Relaxed surfaces of Cr4CN3 (P-6m2)

Miller indices refer to the conventional cell with roughly a = 5.3 Å, c = 2.6 Å. A slab's termination, or an adsorbate's site, needn't be the most stable one. Unless it was free, the lattice is the bulk crystal's, which may come from another functional.

A (10-10) slab (3 C, 12 Cr and 9 N atoms, net moment 1.4 μB), relaxed in r2SCAN with the first 8 atoms held:
24
Lattice="2.5886 0 0 0 5.3637 0 0 0 26.6773" pbc="T T F"
N 0 1.329 11.785
N 0 4.034 11.785
Cr 1.294 0 12.558
Cr 1.294 2.682 12.566
C 0 0 14.114
N 0 2.682 14.128
Cr 1.294 1.347 14.892
Cr 1.294 4.016 14.892
N 0 1.346 7.213
N 0 4.017 7.213
Cr 1.294 0 7.857
Cr 1.294 2.682 7.857
N 0 0 9.476
C 0 2.682 9.474
Cr 1.294 1.334 10.241
Cr 1.294 4.03 10.241
N 0 1.356 16.454
N 0 4.008 16.454
Cr 1.294 0 17.185
Cr 1.294 2.682 17.222
N 0 0 18.933
C 0 2.682 18.882
Cr 1.294 1.333 19.472
Cr 1.294 4.03 19.472

A (20-21) slab (6 C, 24 Cr and 18 N atoms, net moment 7.7 μB), relaxed in r2SCAN with the first 16 atoms held:
48
Lattice="5.3637 0 0 2.6818 6.9556 0 0 0 23.2273" pbc="T T F"
Cr 5.364 2.749 10.603
Cr 2.682 2.754 10.597
Cr 4.016 6.224 10.606
Cr 6.711 6.224 10.606
N 5.364 0.743 10.901
C 2.682 0.751 10.891
N 4.011 4.234 10.886
N 6.716 4.234 10.886
Cr 1.334 1.195 12.335
Cr 4.029 1.195 12.335
Cr 2.682 4.681 12.326
Cr 5.364 4.676 12.332
C 2.682 2.678 12.62
N 5.364 2.669 12.63
N 4.011 6.16 12.615
N 6.716 6.16 12.615
Cr 1.341 2.402 7.241
Cr 4.023 2.402 7.241
Cr 2.682 5.859 7.233
Cr 5.364 5.885 7.228
C 5.364 3.902 7.326
N 1.342 0.438 7.371
N 4.022 0.438 7.371
N 2.682 3.884 7.404
Cr 2.682 0.837 8.856
Cr 5.364 0.824 8.854
Cr 4.016 4.305 8.864
Cr 6.711 4.305 8.864
N 1.355 2.314 9.162
N 4.009 2.314 9.162
N 2.682 5.784 9.18
C 5.364 5.796 9.175
Cr 1.336 3.124 14.064
Cr 4.027 3.124 14.064
Cr 2.682 6.607 14.065
Cr 5.364 6.599 14.066
N 1.335 1.089 14.321
N 4.029 1.089 14.321
C 2.682 4.585 14.313
N 5.364 4.569 14.314
Cr 2.682 1.636 15.731
Cr 5.364 1.63 15.756
Cr 4.027 5.079 15.771
Cr 6.7 5.079 15.771
N 1.341 3.014 16.019
N 4.023 3.014 16.019
N 5.364 6.461 16.005
C 2.682 6.485 16.074

A (11-21) slab (6 C, 24 Cr and 18 N atoms, net moment 3 μB), relaxed in r2SCAN with the first 16 atoms held:
48
Lattice="5.9556 0 0 -1.2901 5.8142 0 0 0 24.5364" pbc="T T F"
Cr 2.813 1.031 10.873
N 4.593 2.003 10.865
Cr -0.804 3.934 10.873
N 0.96 4.897 10.881
Cr 0.398 1.738 11.8
N 2.157 2.71 11.804
Cr 2.724 4.638 11.809
C 4.5 5.609 11.804
N 3.375 0.485 12.744
Cr 3.938 2.434 12.736
N -0.237 3.405 12.728
Cr 0.321 5.336 12.736
Cr 5.14 0.226 13.671
C 0.96 1.197 13.667
Cr 1.523 3.141 13.662
N 3.282 4.112 13.667
N 4.709 2.226 7.15
N 1.08 5.188 7.149
Cr 3.008 1.177 7.233
Cr -0.633 4.063 7.226
C 2.218 2.803 8.031
Cr 0.393 1.789 8.118
Cr 2.76 4.714 8.1
N 4.572 5.714 8.081
N 3.497 0.638 9.019
Cr 4.024 2.566 8.999
N -0.148 3.526 9.031
Cr 0.399 5.473 9.012
Cr 5.232 0.326 9.936
Cr 1.597 3.214 9.94
N 1.044 1.298 9.962
C 3.373 4.21 9.957
Cr 2.745 0.931 14.595
N 4.499 1.895 14.581
Cr 5.074 3.831 14.612
N 0.875 4.796 14.573
Cr 0.277 1.628 15.538
C 2.047 2.582 15.502
Cr 2.613 4.54 15.532
N 4.373 5.488 15.512
N 3.278 0.413 16.44
Cr 3.872 2.387 16.409
N -0.351 3.294 16.449
Cr 0.254 5.324 16.424
Cr 5.021 0.039 17.313
Cr 1.399 2.92 17.326
N 0.722 1.015 17.406
C 3.003 3.952 17.455

A (30-31) slab (8 C, 32 Cr and 24 N atoms, net moment 10.6 μB), relaxed in r2SCAN with the first 24 atoms held:
64
Lattice="5.3637 0 0 2.6818 9.049 0 0 0 24.2639" pbc="T T F"
Cr 1.334 0.549 10.472
Cr 4.029 0.549 10.472
C 2.682 2.059 10.468
N 5.364 2.052 10.48
Cr 2.682 6.19 11.126
Cr 5.364 6.186 11.133
N 4.011 7.697 11.127
N 6.716 7.697 11.127
Cr 1.334 2.77 11.801
Cr 4.029 2.77 11.801
C 2.682 4.28 11.797
N 5.364 4.273 11.809
N 1.329 0.87 12.456
N 4.034 0.87 12.456
Cr 2.682 8.411 12.455
Cr 5.364 8.407 12.462
Cr 4.029 4.992 13.129
Cr 6.698 4.992 13.129
C 2.682 6.502 13.126
N 5.364 6.495 13.138
Cr 2.682 1.58 13.79
Cr 5.364 1.584 13.784
N 1.329 3.091 13.785
N 4.034 3.091 13.785
N 1.368 0.846 6.991
N 3.995 0.846 6.991
Cr 5.364 8.638 7.227
Cr 2.682 8.638 7.325
Cr 5.364 2.162 7.484
C 5.364 6.723 7.707
N 2.682 6.709 7.781
Cr 4.017 5.262 7.898
Cr 6.711 5.262 7.898
Cr 2.682 1.824 8.345
N 1.346 3.39 8.393
N 4.018 3.39 8.393
C 5.364 8.925 9.145
Cr 4.021 7.389 9.168
Cr 6.707 7.389 9.168
N 2.682 8.821 9.179
Cr 5.364 3.894 9.771
Cr 2.682 3.963 9.764
N 4.013 5.493 9.814
N 6.715 5.493 9.814
Cr 4.027 7.217 14.444
Cr 6.7 7.217 14.444
C 2.682 8.709 14.429
N 5.364 8.679 14.454
Cr 2.682 3.828 15.109
Cr 5.364 3.825 15.101
N 4.031 5.291 15.071
N 6.697 5.291 15.071
Cr 1.349 0.318 15.778
Cr 4.015 0.318 15.778
N 2.682 1.792 15.92
C 5.364 1.823 15.918
Cr 2.682 6.089 16.357
Cr 5.364 6.089 16.373
N 4.022 7.476 16.412
N 6.705 7.476 16.412
N 2.682 4.209 17.037
Cr 1.342 2.855 17.077
Cr 4.022 2.855 17.077
C 5.364 4.256 17.13

A (40-41) slab (10 C, 40 Cr and 30 N atoms, net moment 10.9 μB), relaxed in r2SCAN with the first 32 atoms held:
80
Lattice="5.3637 0 0 2.6818 11.3486 0 0 0 25.0615" pbc="T T F"
Cr 2.682 4.64 10.494
Cr 5.364 4.637 10.501
Cr 4.016 10.31 10.505
Cr 6.711 10.31 10.505
C 2.682 2.822 11.384
N 5.364 2.817 11.396
N 4.011 8.499 11.378
N 6.716 8.499 11.378
Cr 1.334 1.323 11.564
Cr 4.029 1.323 11.564
Cr 2.682 7.002 11.554
Cr 5.364 6.999 11.561
C 2.682 5.184 12.444
N 4.011 10.861 12.438
N 6.716 10.861 12.438
N 5.364 5.179 12.456
Cr 1.334 3.685 12.624
Cr 4.029 3.685 12.624
Cr 2.682 9.364 12.613
Cr 5.364 9.361 12.62
N 1.329 1.874 13.497
N 4.034 1.874 13.497
C 2.682 7.546 13.503
N 5.364 7.541 13.516
Cr 2.682 0.374 13.68
Cr 5.364 0.377 13.673
Cr 4.029 6.047 13.683
Cr 6.698 6.047 13.683
N 1.329 4.236 14.557
N 4.034 4.236 14.557
C 2.682 9.908 14.563
N 5.364 9.902 14.575
N 4.011 10.186 7.15
N 6.717 10.186 7.15
Cr 5.364 8.972 7.432
Cr 2.682 8.952 7.45
C 5.364 7.116 8.117
N 1.346 1.362 8.24
N 4.017 1.362 8.24
N 2.682 7.102 8.174
Cr 2.682 11.311 8.259
Cr 5.364 11.334 8.321
Cr 1.344 5.668 8.468
Cr 4.019 5.668 8.468
Cr 2.682 2.321 9.337
N 1.347 3.874 9.25
N 4.016 3.874 9.25
N 2.682 9.43 9.301
C 5.364 9.464 9.295
Cr 5.364 2.27 9.359
Cr 4.014 7.955 9.465
Cr 6.713 7.955 9.465
C 2.682 0.465 10.32
N 5.364 0.468 10.34
N 4.006 6.155 10.339
N 6.721 6.155 10.339
Cr 2.682 2.844 14.706
Cr 4.025 8.422 14.728
Cr 6.702 8.422 14.728
Cr 5.364 2.743 14.755
N 4.032 6.571 15.57
N 6.695 6.571 15.57
C 5.364 0.802 15.777
Cr 2.682 5.139 15.792
Cr 5.364 5.131 15.774
Cr 4.039 10.649 15.899
Cr 6.688 10.649 15.899
N 2.682 3.292 16.738
N 4.023 8.864 16.667
N 6.705 8.864 16.667
N 2.682 0.374 16.825
Cr 1.382 1.803 16.783
Cr 3.982 1.803 16.783
C 5.364 3.298 16.8
Cr 2.682 7.5 16.758
Cr 5.364 7.502 16.779
N 2.682 5.753 17.662
C 5.364 5.802 17.761
Cr 1.337 4.419 17.852
Cr 4.026 4.419 17.852

A (21-31) slab (8 C, 32 Cr and 24 N atoms, net moment 7.6 μB), relaxed in r2SCAN with the first 24 atoms held:
64
Lattice="5.9556 0 0 -0.165 7.4529 0 0 0 25.4265" pbc="T T F"
C 5.791 1.663 10.775
N 5.719 5.389 10.766
Cr 4.015 0.724 11.022
Cr 3.938 4.451 11.017
N 3.375 2.566 11.512
N 3.282 6.309 11.499
Cr 1.611 1.631 11.744
Cr 1.523 5.367 11.737
C 0.96 3.486 12.228
N 0.888 7.212 12.219
Cr 5.14 2.547 12.475
Cr 5.063 6.274 12.47
N 4.573 0.679 12.952
N 4.5 4.389 12.965
Cr 2.736 3.454 13.197
Cr 2.648 7.19 13.19
N 2.178 1.583 13.672
C 2.085 5.309 13.681
Cr 0.398 0.644 13.923
Cr 0.309 4.37 13.928
N 5.698 2.502 14.405
N 5.626 6.212 14.418
Cr 3.938 1.56 14.643
Cr 3.861 5.278 14.65
N 5.85 0.856 7.256
N 5.798 4.474 7.254
Cr 4.138 3.69 7.427
Cr 4.001 7.425 7.45
N 3.45 1.814 7.778
C 3.346 5.52 7.77
Cr 1.544 0.827 8.109
Cr 1.476 4.541 8.12
N 1.075 2.725 8.679
N 0.97 6.45 8.675
Cr 5.231 1.757 8.802
Cr 5.159 5.468 8.812
N 4.587 3.571 9.318
C 4.483 7.326 9.336
Cr 2.812 2.615 9.547
Cr 2.703 6.352 9.55
N 2.255 0.769 10.07
N 2.172 4.5 10.066
Cr 0.397 3.545 10.294
Cr 0.323 7.265 10.3
N 3.301 3.384 15.118
C 3.205 7.118 15.115
Cr 1.523 2.462 15.396
Cr 1.432 6.193 15.381
N 0.934 0.549 15.868
N 0.851 4.305 15.855
Cr 5.058 3.4 16.104
Cr 4.982 7.11 16.108
C 4.458 1.482 16.611
N 4.385 5.212 16.571
Cr 2.691 0.543 16.773
Cr 2.625 4.306 16.761
N 2.062 2.336 17.363
N 1.984 6.068 17.367
Cr 0.214 5.26 17.532
Cr 0.294 1.488 17.571
N 5.533 7.057 18.032
C 5.51 3.412 18.135
Cr 3.834 2.514 18.206
Cr 3.785 6.306 18.209

A (11-21) slab (12 C, 48 Cr and 36 N atoms, net moment 4.9 μB), relaxed in r2SCAN:
96
Lattice="7.4547 0 0 0 9.2901 0 0 0 25.4641" pbc="T T F"
C 5.763 4.785 7.045
N 2.028 4.705 7.133
Cr 3.848 5.349 7.206
Cr 0.101 5.356 7.205
N 0.91 6.994 8.036
N 0.9 2.35 8.114
N 4.622 2.358 8.133
Cr 2.686 3.12 8.123
Cr 6.436 3.09 8.125
N 4.61 6.971 8.058
Cr 6.443 7.702 8.146
Cr 2.73 7.713 8.153
C 3.571 0.024 8.97
N 7.304 0.011 8.999
N 3.691 4.656 9.039
C 7.406 4.664 9.041
Cr 1.805 5.426 8.993
Cr 5.524 5.43 9.009
Cr 1.632 0.821 9.056
Cr 5.39 0.81 9.057
Cr 0.788 3.09 9.942
Cr 4.517 3.096 9.937
N 2.663 6.945 9.936
Cr 0.768 7.741 9.927
Cr 4.502 7.736 9.927
N 2.656 2.314 9.98
N 6.399 2.315 9.971
N 6.378 6.954 9.959
Cr 3.502 0.755 10.865
Cr 7.244 0.756 10.865
C 1.706 4.639 10.878
N 5.436 4.639 10.881
Cr 3.567 5.418 10.872
Cr 7.284 5.417 10.889
N 1.651 9.279 10.89
C 5.383 9.275 10.892
N 0.718 2.306 11.805
N 4.433 2.311 11.806
Cr 2.573 3.08 11.807
Cr 6.303 3.087 11.807
N 0.699 6.96 11.801
N 4.451 6.953 11.797
Cr 2.559 7.737 11.802
Cr 6.288 7.722 11.811
N 3.445 0.001 12.731
Cr 1.583 0.766 12.729
Cr 5.302 0.766 12.739
C 3.48 4.635 12.73
N 7.21 4.646 12.733
Cr 1.617 5.411 12.735
Cr 5.353 5.411 12.725
C 7.175 9.281 12.734
N 2.501 2.315 13.663
N 6.204 2.308 13.668
Cr 0.641 3.092 13.662
Cr 4.367 3.077 13.653
N 2.482 6.951 13.659
N 6.222 6.956 13.658
Cr 0.627 7.725 13.657
Cr 4.351 7.732 13.657
Cr 3.37 0.772 14.575
Cr 7.087 0.773 14.592
N 1.549 4.634 14.574
C 5.272 4.629 14.572
Cr 3.41 5.401 14.599
Cr 7.153 5.4 14.599
C 1.494 9.284 14.586
N 5.219 9.284 14.583
N 0.537 2.3 15.528
N 4.277 2.309 15.506
Cr 2.432 3.096 15.537
Cr 6.153 3.091 15.537
N 0.544 6.959 15.484
N 4.256 6.96 15.493
Cr 2.412 7.735 15.523
Cr 6.137 7.741 15.527
C 3.248 0.019 16.423
N 6.964 0.011 16.425
Cr 1.568 5.466 16.408
Cr 5.265 5.455 16.407
Cr 1.395 0.781 16.471
Cr 5.131 0.785 16.455
N 3.35 4.656 16.465
C 7.084 4.669 16.494
Cr 0.47 3.068 17.311
Cr 4.212 3.057 17.318
N 2.3 6.995 17.35
N 6.033 7.003 17.332
Cr 4.219 7.735 17.34
Cr 0.514 7.765 17.341
N 2.29 2.349 17.428
N 6.045 2.326 17.406
N 1.172 0.06 18.332
Cr 3.099 0.711 18.26
Cr 6.807 0.704 18.258
C 4.892 0.14 18.419
